Relaxed structures from a DFT study of these cases:
- bis(ethylcyclopentadienyl)ruthenium adsorbed on a full inhibitor layer of butanal (bound by butanal → C4H7O* + ½ H2; 5.6 per nm²) on bare TiN(100)
- the reaction Ru(EtCp)2 → C14H17Ru* + H* (by C-H scission, on the surface's metal atoms; Ru(EtCp)2 = bis(ethylcyclopentadienyl)ruthenium) at a full inhibitor layer of butanal (bound by butanal → C4H7O* + ½ H2; 5.6 per nm²) on bare TiN(100)
- the reaction [C4H7O]* + Ru(EtCp)2 → EtCp* + [C4H7O]Ru(EtCp)* (Ru(EtCp)2 = bis(ethylcyclopentadienyl)ruthenium) at a full inhibitor layer of butanal (bound by butanal → C4H7O* + ½ H2; 5.6 per nm²) on bare TiN(100)
- bis(ethylcyclopentadienyl)ruthenium adsorbed on a full inhibitor layer of butanal (bound by butanal → C4H7O* + ½ H2; 5.6 per nm²), less one molecule per cell, on bare TiN(100)
- the reaction Ru(EtCp)2 → C14H17Ru* + H* (by C-H scission, on the surface's metal atoms; Ru(EtCp)2 = bis(ethylcyclopentadienyl)ruthenium) at a full inhibitor layer of butanal (bound by butanal → C4H7O* + ½ H2; 5.6 per nm²), less one molecule per cell, on bare TiN(100)
- the reaction [C4H7O]* + Ru(EtCp)2 → EtCp* + [C4H7O]Ru(EtCp)* (Ru(EtCp)2 = bis(ethylcyclopentadienyl)ruthenium) at a full inhibitor layer of butanal (bound by butanal → C4H7O* + ½ H2; 5.6 per nm²), less one molecule per cell, on bare TiN(100)

They can include metastable forms and reference structures, such as a clean host or a free molecule. Learned potentials proposed many of the starting structures, and made any amorphous part.

A slab (C40H70N80O10Ti80), relaxed in r2SCAN+rVV10 with the first 80 atoms held:
280
Lattice="13.3585 0 0 0 13.3585 0 0 0 27.5" pbc="T T F"
N 0 0 6
N 6.679 0 6
Ti 4.676 0.668 6
Ti 11.355 0.668 6
N 2.672 1.336 6
N 9.351 1.336 6
Ti 0.668 2.004 6
Ti 7.347 2.004 6
N 5.343 2.672 6
N 12.023 2.672 6
Ti 3.34 3.34 6
Ti 10.019 3.34 6
N 1.336 4.008 6
N 8.015 4.008 6
Ti 6.011 4.676 6
Ti 12.691 4.676 6
N 4.008 5.343 6
N 10.687 5.343 6
Ti 2.004 6.011 6
Ti 8.683 6.011 6
N 0 6.679 6
N 6.679 6.679 6
Ti 4.676 7.347 6
Ti 11.355 7.347 6
N 2.672 8.015 6
N 9.351 8.015 6
Ti 0.668 8.683 6
Ti 7.347 8.683 6
N 5.343 9.351 6
N 12.023 9.351 6
Ti 3.34 10.019 6
Ti 10.019 10.019 6
N 1.336 10.687 6
N 8.015 10.687 6
Ti 6.011 11.355 6
Ti 12.691 11.355 6
N 4.008 12.023 6
N 10.687 12.023 6
Ti 2.004 12.691 6
Ti 8.683 12.691 6
Ti 0 0 8.112
Ti 6.679 0 8.112
N 4.676 0.668 8.112
N 11.355 0.668 8.112
Ti 2.672 1.336 8.112
Ti 9.351 1.336 8.112
N 0.668 2.004 8.112
N 7.347 2.004 8.112
Ti 5.343 2.672 8.112
Ti 12.023 2.672 8.112
N 3.34 3.34 8.112
N 10.019 3.34 8.112
Ti 1.336 4.008 8.112
Ti 8.015 4.008 8.112
N 6.011 4.676 8.112
N 12.691 4.676 8.112
Ti 4.008 5.343 8.112
Ti 10.687 5.343 8.112
N 2.004 6.011 8.112
N 8.683 6.011 8.112
Ti 0 6.679 8.112
Ti 6.679 6.679 8.112
N 4.676 7.347 8.112
N 11.355 7.347 8.112
Ti 2.672 8.015 8.112
Ti 9.351 8.015 8.112
N 0.668 8.683 8.112
N 7.347 8.683 8.112
Ti 5.343 9.351 8.112
Ti 12.023 9.351 8.112
N 3.34 10.019 8.112
N 10.019 10.019 8.112
Ti 1.336 10.687 8.112
Ti 8.015 10.687 8.112
N 6.011 11.355 8.112
N 12.691 11.355 8.112
Ti 4.008 12.023 8.112
Ti 10.687 12.023 8.112
N 2.004 12.691 8.112
N 8.683 12.691 8.112
Ti 4.666 0.65 10.231
Ti 11.37 0.66 10.221
N 2.674 1.341 10.234
N 9.353 1.332 10.244
Ti 0.669 1.984 10.225
Ti 7.348 2.022 10.218
N 5.338 2.664 10.247
N 12.023 2.677 10.227
Ti 3.348 3.362 10.221
Ti 10.004 3.352 10.211
N 1.327 4.004 10.25
Ti 6.012 4.662 10.229
Ti 12.676 4.712 10.214
Ti 2.014 6.004 10.232
Ti 8.713 6.007 10.224
Ti 4.672 7.349 10.225
Ti 11.353 7.353 10.233
Ti 0.638 8.669 10.225
Ti 7.361 8.714 10.223
Ti 3.371 10.038 10.214
Ti 10.032 9.994 10.228
N 1.338 10.678 10.236
Ti 6.005 11.332 10.217
Ti 12.689 11.365 10.228
N 10.683 12.016 10.237
Ti 1.99 12.693 10.224
Ti 8.677 12.674 10.22
N 6.677 13.357 10.237
N 8.013 4.012 10.263
N 4.012 5.348 10.266
N 10.688 5.35 10.262
N 0.004 6.684 10.275
N 6.69 6.683 10.253
N 2.668 8.024 10.257
N 9.351 8.013 10.274
N 5.349 9.344 10.262
N 12.023 9.352 10.271
N 8.021 10.69 10.267
N 4.006 12.027 10.261
N 0.001 13.356 10.264
Ti 6.668 0.004 12.214
Ti 2.661 1.328 12.218
Ti 12.033 2.651 12.199
N 12.676 4.66 12.248
Ti 6.672 6.671 12.242
Ti 1.329 10.698 12.212
Ti 10.696 12.043 12.22
N 4.669 0.674 12.347
N 11.353 0.672 12.341
Ti 9.338 1.33 12.304
N 0.664 1.999 12.343
N 7.327 1.98 12.3
Ti 5.334 2.684 12.313
N 3.312 3.328 12.307
N 10.047 3.337 12.258
Ti 1.336 4.011 12.297
N 6.041 4.68 12.313
N 2.039 6.015 12.309
N 8.674 5.989 12.288
N 4.681 7.332 12.304
N 11.363 7.346 12.315
Ti 2.693 8.018 12.279
N 0.677 8.695 12.345
N 7.34 8.687 12.282
N 3.326 10.03 12.274
N 10.025 10.034 12.313
N 6.012 11.362 12.315
N 12.695 11.364 12.316
N 1.995 12.691 12.316
N 8.688 12.71 12.314
Ti 8.023 3.995 12.427
Ti 13.356 6.69 12.442
Ti 4.001 5.346 12.454
Ti 9.359 8.014 12.504
Ti 5.364 9.364 12.473
Ti 8.026 10.704 12.527
Ti 4.003 12.022 12.517
Ti 0 0 12.61
Ti 10.694 5.331 12.562
Ti 12.035 9.359 12.583
O 8.254 3.606 14.342
O 0.203 6.319 14.309
O 9.09 7.943 14.313
O 5.13 9.207 14.314
O 4.192 5.075 14.364
O 10.691 5.309 14.385
O 11.951 9.369 14.404
O 7.965 10.857 14.363
O 3.923 12.046 14.375
O 13.34 13.293 14.432
C 9.171 2.732 14.681
H 12.797 3.816 14.692
H 8.074 0.905 14.772
C 9.051 1.376 14.803
C 5.042 4.155 14.782
C 0.918 5.304 14.762
H 3.778 2.472 14.85
H 10.159 3.157 14.89
C 0.485 4.024 14.906
H 2.696 9.941 14.892
C 4.795 2.83 14.965
H 6.05 4.512 15.007
C 4.203 8.506 14.962
H 3.142 0.451 15.08
H 1.941 5.542 15.061
H 6.165 11.487 15.131
H 11.123 0.998 15.169
H 7.908 5.753 15.194
C 8.097 7.845 15.189
C 2.949 8.936 15.219
H 10.12 12.918 15.223
H 1.281 2.056 15.252
H 4.538 7.531 15.306
H 10.298 10.145 15.335
H 0.557 10.91 15.344
H 6.784 2.3 15.424
C 7.219 11.323 15.368
C 3.478 12.805 15.367
C 10.149 0.622 15.498
H 5.665 0.938 15.497
C 11.157 9.485 15.473
C 7.518 6.694 15.575
H 1.143 7.851 15.628
H 7.773 8.797 15.611
C 5.785 2.002 15.732
C 11.019 5.52 15.66
C 13.276 12.861 15.696
C 1.201 3.025 15.761
H 11.94 6.084 15.787
H 2.215 3.378 15.971
C 0.244 11.629 16.098
C 2.005 8.255 16.168
H 12.947 0.263 16.401
H 5.616 6.129 16.405
H 3.108 6.386 16.481
H 9.391 4.549 16.566
C 11.338 8.798 16.604
C 7.701 11.526 16.601
C 10.325 5.08 16.719
C 6.521 6.674 16.694
H 12.192 8.127 16.669
C 3.41 12.431 16.65
H 1.592 9.033 16.815
H 8.753 11.32 16.785
H 12.759 2.53 16.868
H 6.206 7.701 16.907
H 3.719 11.421 16.915
C 10.014 0.776 17.012
C 0.431 2.837 17.071
C 2.635 7.185 17.055
C 5.674 2.217 17.243
H 9.037 0.426 17.349
H 10.101 1.83 17.283
H 2.921 1.004 17.376
H 5.901 12.327 17.384
H 10.782 0.218 17.549
H 5.884 3.261 17.484
H 13.201 10.147 17.54
C 0.256 11.159 17.517
H 4.675 1.988 17.612
H 0.384 3.778 17.624
H 9.75 7.885 17.644
H 9.651 9.622 17.606
H 0.894 2.081 17.708
H 1.877 6.727 17.695
H 3.406 7.62 17.697
C 10.357 8.796 17.728
C 2.869 13.325 17.718
H 6.388 1.589 17.782
H 7.433 5.024 17.783
H 1.301 11.051 17.84
C 6.846 11.922 17.757
H 1.802 13.125 17.858
C 7.075 6.039 17.971
C 10.768 5.315 18.126
H 11.773 5.751 18.123
H 6.005 9.967 18.168
H 11.779 11.965 18.314
H 7.328 12.721 18.332
H 7.914 6.62 18.358
C 12.85 12.008 18.522
H 13.15 13.058 18.512
H 11.419 3.293 18.615
H 10.117 6.058 18.603
H 6.307 5.987 18.746
C 6.564 10.744 18.695
H 4.622 0.073 19.008
H 9.733 3.627 19.011
C 10.738 4.057 18.993
C 10.991 8.84 19.116
H 7.494 10.297 19.054
C 3.565 13.167 19.066
H 11.724 8.038 19.234
H 11.504 9.787 19.289
H 3.5 12.131 19.41
H 13.009 11.635 19.535
H 5.983 11.06 19.564
H 3.098 0.441 19.825
H 10.237 8.719 19.897
H 11.021 4.284 20.022

A slab (C54H88N80O10RuTi80), relaxed in r2SCAN+rVV10 with the first 80 atoms held:
313
Lattice="13.3585 0 0 0 13.3585 0 0 0 32.5" pbc="T T F"
N 0 0 6
N 6.679 0 6
Ti 4.676 0.668 6
Ti 11.355 0.668 6
N 2.672 1.336 6
N 9.351 1.336 6
Ti 0.668 2.004 6
Ti 7.347 2.004 6
N 5.343 2.672 6
N 12.023 2.672 6
Ti 3.34 3.34 6
Ti 10.019 3.34 6
N 1.336 4.008 6
N 8.015 4.008 6
Ti 6.011 4.676 6
Ti 12.691 4.676 6
N 4.008 5.343 6
N 10.687 5.343 6
Ti 2.004 6.011 6
Ti 8.683 6.011 6
N 0 6.679 6
N 6.679 6.679 6
Ti 4.676 7.347 6
Ti 11.355 7.347 6
N 2.672 8.015 6
N 9.351 8.015 6
Ti 0.668 8.683 6
Ti 7.347 8.683 6
N 5.343 9.351 6
N 12.023 9.351 6
Ti 3.34 10.019 6
Ti 10.019 10.019 6
N 1.336 10.687 6
N 8.015 10.687 6
Ti 6.011 11.355 6
Ti 12.691 11.355 6
N 4.008 12.023 6
N 10.687 12.023 6
Ti 2.004 12.691 6
Ti 8.683 12.691 6
Ti 0 0 8.112
Ti 6.679 0 8.112
N 4.676 0.668 8.112
N 11.355 0.668 8.112
Ti 2.672 1.336 8.112
Ti 9.351 1.336 8.112
N 0.668 2.004 8.112
N 7.347 2.004 8.112
Ti 5.343 2.672 8.112
Ti 12.023 2.672 8.112
N 3.34 3.34 8.112
N 10.019 3.34 8.112
Ti 1.336 4.008 8.112
Ti 8.015 4.008 8.112
N 6.011 4.676 8.112
N 12.691 4.676 8.112
Ti 4.008 5.343 8.112
Ti 10.687 5.343 8.112
N 2.004 6.011 8.112
N 8.683 6.011 8.112
Ti 0 6.679 8.112
Ti 6.679 6.679 8.112
N 4.676 7.347 8.112
N 11.355 7.347 8.112
Ti 2.672 8.015 8.112
Ti 9.351 8.015 8.112
N 0.668 8.683 8.112
N 7.347 8.683 8.112
Ti 5.343 9.351 8.112
Ti 12.023 9.351 8.112
N 3.34 10.019 8.112
N 10.019 10.019 8.112
Ti 1.336 10.687 8.112
Ti 8.015 10.687 8.112
N 6.011 11.355 8.112
N 12.691 11.355 8.112
Ti 4.008 12.023 8.112
Ti 10.687 12.023 8.112
N 2.004 12.691 8.112
N 8.683 12.691 8.112
N 6.678 0 10.238
Ti 4.669 0.66 10.223
Ti 11.37 0.658 10.219
N 2.675 1.335 10.233
N 9.354 1.332 10.246
Ti 0.669 1.971 10.216
Ti 7.35 2.029 10.217
N 5.336 2.673 10.248
N 12.022 2.671 10.222
Ti 3.341 3.366 10.224
Ti 10 3.351 10.207
Ti 6.008 4.67 10.231
Ti 12.678 4.698 10.2
Ti 2.022 6.046 10.242
Ti 8.714 6.01 10.214
Ti 4.627 7.38 10.242
Ti 11.35 7.358 10.227
N 2.664 8.025 10.228
Ti 0.675 8.665 10.229
Ti 7.358 8.713 10.227
Ti 3.357 10.006 10.243
Ti 10.024 9.994 10.224
Ti 6.002 11.326 10.219
Ti 12.698 11.347 10.227
N 10.688 12.013 10.236
Ti 1.997 12.673 10.222
Ti 8.678 12.675 10.222
N 1.33 4.009 10.256
N 8.009 4.017 10.263
N 10.687 5.349 10.255
N 4.007 5.358 10.276
N -0.001 6.677 10.262
N 6.676 6.69 10.264
N 9.349 8.013 10.271
N 5.351 9.346 10.267
N 12.027 9.349 10.266
N 1.342 10.671 10.272
N 8.02 10.691 10.268
N 4.009 12.021 10.263
N 0.003 13.346 10.266
Ti 6.675 0.018 12.211
Ti 2.667 1.322 12.215
Ti 12.034 2.649 12.196
N 12.673 4.646 12.212
Ti 6.691 6.668 12.231
Ti 10.697 12.04 12.214
N 4.677 0.689 12.324
N 11.352 0.668 12.333
Ti 9.347 1.34 12.31
N 0.666 1.992 12.336
N 7.33 1.986 12.305
Ti 5.327 2.698 12.307
N 3.303 3.326 12.303
N 10.047 3.338 12.261
Ti 1.319 3.966 12.295
N 6.035 4.693 12.306
N 2.021 6.02 12.291
N 8.664 6.001 12.298
N 11.358 7.341 12.298
N 4.67 7.361 12.336
N 0.619 8.631 12.272
N 7.345 8.683 12.296
N 3.402 10.033 12.254
N 10.028 10.035 12.301
Ti 1.334 10.698 12.337
N 12.696 11.349 12.323
N 6.028 11.382 12.3
N 2.003 12.679 12.323
N 8.692 12.718 12.314
Ti 8.013 3.997 12.43
Ti 3.964 5.4 12.445
Ti 13.35 6.65 12.432
Ti 10.688 5.328 12.512
Ti 9.355 8.023 12.516
Ti 8.031 10.712 12.522
Ti 4.027 12.025 12.514
Ti 5.371 9.346 12.578
Ti 12.024 9.34 12.578
Ti 13.354 13.347 12.59
Ti 2.546 8.216 12.843
H 1.813 9.748 13.85
O 8.231 3.634 14.342
O 4.149 5.058 14.326
O 10.774 5.33 14.344
O 0.135 6.21 14.273
O 9.2 8.016 14.329
O 5.372 9.426 14.39
O 11.976 9.369 14.405
O 8.042 10.903 14.363
O 3.952 12.169 14.357
O 13.317 13.265 14.41
H 12.602 3.73 14.633
C 9.189 2.828 14.726
C 0.786 5.156 14.725
H 8.266 0.891 14.789
C 9.185 1.465 14.834
C 5.039 4.204 14.783
H 2.945 6.695 14.754
C 2.681 7.748 14.846
H 2.441 0.11 14.855
H 3.877 2.439 14.866
C 0.298 3.895 14.853
H 6.754 1.886 15
C 4.867 2.873 14.988
H 10.13 3.334 14.963
H 6.018 4.635 15.004
H 3.645 8.25 14.978
H 1.805 5.333 15.067
H 6.403 11.885 15.114
H 11.289 1.242 15.17
H 1.096 1.929 15.217
H 8.183 5.781 15.215
C 3.349 12.98 15.224
H 10.592 10.608 15.265
H 1.069 11.079 15.33
C 7.426 11.566 15.342
H 10.394 13.105 15.269
H 11.128 7.032 15.41
C 8.417 7.852 15.39
C 10.349 0.811 15.529
C 11.011 5.955 15.497
C 11.321 9.819 15.475
C 5.932 2.069 15.688
C 0.978 2.89 15.727
C 5.41 9.486 15.723
C 0.013 12.847 15.68
C 7.906 6.672 15.774
H 5.519 1.094 15.941
H 0.764 7.827 15.877
H 1.977 3.253 15.992
H 8.248 8.773 15.952
H 3.555 10.38 15.966
C 1.827 7.956 16.096
H 6.316 9.077 16.149
C 0.622 11.729 16.082
H 12.903 0.167 16.386
H 1.955 8.975 16.463
C 4.425 9.983 16.48
C 7.979 11.773 16.545
C 3.787 13.182 16.472
H 12.507 2.303 16.734
H 6.984 3.683 16.676
H 10.951 4.26 16.734
C 11.078 5.337 16.685
H 6.168 5.921 16.737
C 11.479 9.339 16.714
H 8.992 11.419 16.695
H 4.677 12.644 16.778
C 6.49 2.748 16.935
H 12.198 8.54 16.871
C 10.238 0.967 17.045
C 0.135 2.692 16.99
C 7.06 6.503 16.993
C 2.248 6.943 17.13
H 2.1 0.845 17.218
H 3.567 1.794 17.267
H 10.295 2.023 17.325
H 6.698 7.476 17.326
H 9.277 0.593 17.393
C 3.169 0.782 17.432
H 7.235 2.124 17.434
H 0.425 5.692 17.387
H 4.419 7.369 17.356
H 13.342 3.64 17.501
C 0.79 11.315 17.504
H 7.167 0.122 17.58
H 11.027 0.429 17.576
H 5.693 2.973 17.649
C 1.469 5.843 17.609
C 3.584 6.733 17.595
H 0.438 10.281 17.607
H 0.598 1.997 17.693
H 1.869 11.268 17.71
C 7.28 12.399 17.717
H 8.348 4.956 17.836
H 10.58 10.921 17.826
H 6.261 12.009 17.78
H 9.669 9.432 17.857
C 10.692 9.834 17.893
C 11.238 6.081 17.981
H 12.167 6.661 17.998
C 4.404 10.043 17.972
H 10.437 6.823 18.064
C 7.774 5.824 18.166
H 6.56 9.78 18.196
C 2.316 4.958 18.346
C 3.633 5.512 18.333
H 3.519 9.494 18.325
H 4.218 11.085 18.264
H 12.387 12.198 18.411
C 0.112 12.194 18.544
H 0.46 13.227 18.49
H 8.471 6.515 18.643
C 5.632 9.52 18.709
H 2.019 4.034 18.818
H 4.51 5.072 18.785
H 5.596 8.436 18.825
C 3.399 0.414 18.895
H 7.058 5.493 18.923
C 7.994 12.138 19.04
H 8.995 12.574 19.046
H 4.469 0.353 19.114
H 2.953 12.807 19.142
H 12.073 4.486 19.194
H 10.308 4.559 19.22
C 11.217 5.166 19.198
C 11.297 9.477 19.244
H 8.105 11.067 19.222
Ru 2.277 6.883 19.344
H 12.332 9.81 19.321
H 11.283 8.399 19.401
H 2.966 1.163 19.562
H 0.32 11.834 19.553
H 5.689 9.948 19.713
H 1.269 9.601 19.783
H 7.439 12.566 19.877
H 11.258 5.739 20.127
H 10.734 9.939 20.058
C 1.566 8.706 20.308
H 5.41 6.558 20.512
H 13.019 7.54 20.475
C 0.716 7.617 20.674
H 3.745 9.049 20.673
C 2.882 8.412 20.778
C 1.512 6.657 21.367
C 2.859 7.139 21.435
C 5.367 6.808 21.573
H 5.588 7.872 21.672
H 1.162 5.723 21.78
H 3.835 5.387 22.108
H 6.152 6.257 22.093
C 3.995 6.469 22.141
H 3.962 6.748 23.202

A slab (C54H88N80O10RuTi80), relaxed in r2SCAN+rVV10 with the first 80 atoms held:
313
Lattice="13.3585 0 0 0 13.3585 0 0 0 32.5" pbc="T T F"
N 0 0 6
N 6.679 0 6
Ti 4.676 0.668 6
Ti 11.355 0.668 6
N 2.672 1.336 6
N 9.351 1.336 6
Ti 0.668 2.004 6
Ti 7.347 2.004 6
N 5.343 2.672 6
N 12.023 2.672 6
Ti 3.34 3.34 6
Ti 10.019 3.34 6
N 1.336 4.008 6
N 8.015 4.008 6
Ti 6.011 4.676 6
Ti 12.691 4.676 6
N 4.008 5.343 6
N 10.687 5.343 6
Ti 2.004 6.011 6
Ti 8.683 6.011 6
N 0 6.679 6
N 6.679 6.679 6
Ti 4.676 7.347 6
Ti 11.355 7.347 6
N 2.672 8.015 6
N 9.351 8.015 6
Ti 0.668 8.683 6
Ti 7.347 8.683 6
N 5.343 9.351 6
N 12.023 9.351 6
Ti 3.34 10.019 6
Ti 10.019 10.019 6
N 1.336 10.687 6
N 8.015 10.687 6
Ti 6.011 11.355 6
Ti 12.691 11.355 6
N 4.008 12.023 6
N 10.687 12.023 6
Ti 2.004 12.691 6
Ti 8.683 12.691 6
Ti 0 0 8.112
Ti 6.679 0 8.112
N 4.676 0.668 8.112
N 11.355 0.668 8.112
Ti 2.672 1.336 8.112
Ti 9.351 1.336 8.112
N 0.668 2.004 8.112
N 7.347 2.004 8.112
Ti 5.343 2.672 8.112
Ti 12.023 2.672 8.112
N 3.34 3.34 8.112
N 10.019 3.34 8.112
Ti 1.336 4.008 8.112
Ti 8.015 4.008 8.112
N 6.011 4.676 8.112
N 12.691 4.676 8.112
Ti 4.008 5.343 8.112
Ti 10.687 5.343 8.112
N 2.004 6.011 8.112
N 8.683 6.011 8.112
Ti 0 6.679 8.112
Ti 6.679 6.679 8.112
N 4.676 7.347 8.112
N 11.355 7.347 8.112
Ti 2.672 8.015 8.112
Ti 9.351 8.015 8.112
N 0.668 8.683 8.112
N 7.347 8.683 8.112
Ti 5.343 9.351 8.112
Ti 12.023 9.351 8.112
N 3.34 10.019 8.112
N 10.019 10.019 8.112
Ti 1.336 10.687 8.112
Ti 8.015 10.687 8.112
N 6.011 11.355 8.112
N 12.691 11.355 8.112
Ti 4.008 12.023 8.112
Ti 10.687 12.023 8.112
N 2.004 12.691 8.112
N 8.683 12.691 8.112
N 6.678 -0.001 10.237
Ti 4.668 0.658 10.221
Ti 11.369 0.658 10.219
N 2.674 1.335 10.234
N 9.353 1.332 10.243
Ti 0.669 1.973 10.217
Ti 7.348 2.028 10.214
N 5.336 2.674 10.247
N 12.021 2.671 10.221
Ti 3.34 3.366 10.224
Ti 10.002 3.351 10.206
Ti 6.005 4.678 10.238
Ti 12.676 4.699 10.201
Ti 2.025 6.048 10.246
Ti 8.709 6.006 10.214
Ti 4.633 7.378 10.249
Ti 11.355 7.358 10.223
N 2.666 8.026 10.229
Ti 0.674 8.668 10.232
Ti 7.352 8.709 10.232
Ti 3.358 10.004 10.246
Ti 10.03 9.998 10.22
Ti 6.001 11.327 10.219
Ti 12.7 11.347 10.228
N 10.689 12.014 10.234
Ti 2 12.672 10.224
Ti 8.679 12.675 10.22
N 1.329 4.011 10.258
N 8.007 4.016 10.256
N 10.686 5.349 10.254
N 4.006 5.359 10.282
N 0.001 6.678 10.262
N 6.675 6.691 10.274
N 9.349 8.014 10.265
N 5.351 9.346 10.27
N 12.029 9.349 10.263
N 1.344 10.671 10.272
N 8.021 10.69 10.268
N 4.01 12.02 10.265
N 0.004 13.346 10.267
Ti 6.677 0.018 12.21
Ti 2.667 1.322 12.215
Ti 12.029 2.651 12.194
N 12.664 4.651 12.216
Ti 10.697 12.039 12.214
N 4.678 0.689 12.318
N 11.348 0.67 12.331
Ti 9.341 1.335 12.308
N 0.665 1.993 12.338
N 7.326 1.986 12.302
Ti 5.324 2.689 12.307
N 3.301 3.323 12.297
N 10.045 3.338 12.254
Ti 1.319 3.965 12.295
N 6.034 4.69 12.312
N 2.023 6.021 12.296
N 8.67 5.993 12.274
Ti 6.695 6.671 12.269
N 11.359 7.342 12.296
N 0.622 8.634 12.279
N 7.347 8.691 12.291
N 3.401 10.032 12.256
N 10.034 10.033 12.299
Ti 1.339 10.695 12.337
N 12.698 11.347 12.322
N 6.029 11.385 12.304
N 2.007 12.678 12.328
N 8.693 12.718 12.31
Ti 8.014 3.992 12.403
Ti 13.346 6.653 12.422
N 4.666 7.36 12.352
Ti 10.68 5.334 12.54
Ti 3.968 5.395 12.455
Ti 9.371 8.02 12.459
Ti 8.033 10.711 12.516
Ti 4.032 12.035 12.532
Ti 12.026 9.349 12.6
Ti 5.367 9.352 12.581
Ti 13.352 13.35 12.579
Ti 2.553 8.21 12.856
H 1.823 9.76 13.859
O 8.23 3.647 14.328
O 4.13 4.988 14.33
O 0.141 6.216 14.27
O 9.181 7.958 14.286
O 10.678 5.354 14.363
O 11.944 9.363 14.423
O 5.353 9.467 14.391
O 8.075 10.907 14.36
O 3.969 12.204 14.374
O 13.283 13.261 14.4
H 12.606 3.724 14.6
C 9.175 2.812 14.676
C 0.782 5.16 14.729
H 7.751 5.798 14.74
H 8.156 0.939 14.821
C 9.11 1.455 14.82
C 0.297 3.896 14.839
C 4.99 4.086 14.761
H 2.908 6.681 14.827
H 10.148 3.275 14.87
H 6 4.454 14.941
C 2.679 7.746 14.879
H 2.254 13.215 14.86
H 3.761 2.361 14.964
C 4.765 2.772 15.027
H 11.209 1.176 15.104
H 1.793 5.334 15.098
H 3.649 8.218 15.056
H 1.106 1.936 15.244
C 8.226 7.788 15.176
H 10.252 10.185 15.228
H 6.418 11.786 15.187
C 3.223 12.89 15.244
C 7.472 6.681 15.311
H 0.844 10.969 15.303
H 10.275 13.073 15.309
C 7.473 11.552 15.358
C 10.269 0.791 15.513
H 6.783 2.444 15.493
C 11.11 9.551 15.453
H 5.824 0.971 15.552
C 10.96 5.679 15.627
C 13.213 12.779 15.647
C 0.952 2.9 15.742
H 11.815 6.343 15.728
C 5.39 9.58 15.719
C 5.823 2.037 15.802
H 0.697 7.963 15.765
H 8.094 8.644 15.84
H 5.494 6.286 16.038
H 3.475 10.339 15.969
C 0.373 11.614 16.043
H 1.931 3.28 16.051
C 1.746 8.034 16.06
H 6.334 9.283 16.155
H 12.733 0.097 16.348
C 6.488 6.53 16.426
H 1.905 9.057 16.404
H 9.402 4.611 16.526
C 4.377 10.014 16.474
C 8.069 11.852 16.521
C 3.586 13.149 16.506
C 11.234 8.956 16.645
H 9.124 11.622 16.636
H 12.445 2.288 16.653
C 10.276 5.232 16.689
H 12.087 8.305 16.827
H 4.554 12.792 16.841
H 6.381 7.488 16.934
C 10.207 1.056 17.017
C 0.045 2.708 16.959
H 7.128 4.525 16.984
H 1.695 0.467 17.143
H 10.309 2.127 17.205
C 2.022 7.05 17.167
C 5.692 2.222 17.327
H 0.131 5.879 17.32
H 9.245 0.749 17.422
H 2.967 1.641 17.383
H 13.196 3.668 17.427
C 2.736 0.569 17.456
C 6.915 5.486 17.455
H 9.463 9.814 17.461
H 0.023 10.126 17.503
C 0.41 11.151 17.46
H 7.311 0.199 17.581
H 10.991 0.536 17.57
H 5.209 3.173 17.556
C 1.159 6.005 17.623
H 4.174 7.419 17.592
H 9.584 8.087 17.631
H 0.485 2.048 17.708
C 10.17 9.014 17.692
H 6.325 12.129 17.712
C 7.365 12.47 17.69
H 5.111 1.431 17.794
H 6.676 2.232 17.802
C 3.299 6.818 17.769
H 1.465 11.066 17.761
H 7.819 5.809 17.974
C 4.374 10.086 17.965
C 10.61 5.577 18.105
H 6.132 5.329 18.2
H 11.564 6.111 18.154
H 11.947 12.032 18.216
H 3.478 9.56 18.323
H 6.526 9.885 18.255
H 4.221 11.13 18.263
H 0.011 13.053 18.449
C 1.902 5.124 18.471
H 9.862 6.276 18.501
C 13.013 12.021 18.453
C 3.233 5.633 18.56
H 11.4 3.645 18.743
H 5.611 8.438 18.676
C 5.592 9.529 18.692
C 2.886 0.151 18.916
H 1.536 4.228 18.948
H 9.667 3.843 19.005
C 10.63 4.362 19.033
C 8.045 12.148 19.018
H 9.071 12.525 19.031
H 4.038 5.195 19.13
C 10.692 9.158 19.116
H 2.562 12.479 19.075
H 3.927 0.224 19.245
H 8.094 11.072 19.192
H 11.422 8.376 19.331
H 11.183 10.121 19.267
Ru 1.847 7.086 19.391
H 13.127 11.645 19.472
H 2.289 0.792 19.569
H 0.19 9.497 19.719
H 5.582 9.834 19.741
H 9.883 9.075 19.845
H 7.511 12.601 19.855
H 10.819 4.662 20.065
C 0.761 8.773 20.275
H 2.795 9.701 20.395
C 2.139 8.877 20.628
H 12.606 7.187 20.737
H 0.082 4.509 20.812
C 0.261 7.548 20.816
C 2.488 7.714 21.378
C 1.328 6.884 21.5
H 3.459 7.498 21.798
C 0.07 4.719 21.883
H 2.186 5.058 22.146
H 12.478 5.202 22.116
C 1.247 5.604 22.273
H 0.099 3.772 22.422
H 1.178 5.844 23.341
